Relaxed structures from a DFT study of a free-standing (110) film of 8 cation layers cut from polar orthorhombic (Pca21) Hf0.5Zr0.5O2; polar axis c, Hf and Zr in alternate planes, in-plane lattice relaxed, with areas as cut, bare

They can include metastable forms, forms that only their symmetry keeps from distorting, and reference structures, such as a clean host or a free molecule. Many lattices were held, and may come from another functional. Learned potentials proposed many of the starting structures, and made any amorphous part.

A film (8 Hf, 32 O and 8 Zr atoms), relaxed in r2SCAN+rVV10 with the lattice free:
48
Lattice="5.122 0 0 -0.0001 7.229 0 0 0 27" pbc="T T F"
O 2.878 0.9 7.014
O 0.054 5.229 6.989
O 2.515 5.328 7.152
Zr 1.256 3.628 7.408
O 0.386 1.713 7.501
Hf 1.331 6.964 7.481
O 3.07 3.257 8.31
Zr 3.795 1.403 8.74
Hf 3.83 5.185 8.716
O 5.094 6.859 9.084
O 0.502 4.019 9.181
O 2.516 6.909 9.184
O 5.114 1.782 10.576
O 3.106 4.617 10.585
O 2.545 1.877 10.68
Zr 1.241 0.078 10.885
Hf 1.287 3.516 11.029
O 0.567 5.465 11.459
O 3.127 6.996 11.9
Hf 3.833 1.699 12.369
Zr 3.825 5.187 12.499
O 5.115 3.348 12.703
O 0.536 0.622 12.789
O 2.554 3.466 12.785
O 3.096 1.155 14.209
O 5.115 5.54 14.213
O 2.554 5.658 14.295
Zr 1.264 3.819 14.499
Hf 1.272 0.078 14.629
O 0.565 2.01 15.096
O 3.129 3.541 15.538
Hf 3.848 5.49 15.969
Zr 3.802 1.698 16.113
O 5.106 7.129 16.317
O 0.546 4.39 16.413
O 2.554 7.224 16.423
O 5.076 2.098 17.813
O 3.063 4.986 17.817
O 2.533 2.148 17.914
Zr 1.234 0.375 18.259
Hf 1.27 3.822 18.281
O 0.509 5.75 18.686
O 2.951 0.064 19.494
Hf 3.893 2.044 19.517
Zr 3.817 5.377 19.59
O 5.077 3.679 19.845
O 0.321 0.881 19.984
O 2.617 3.777 20.011
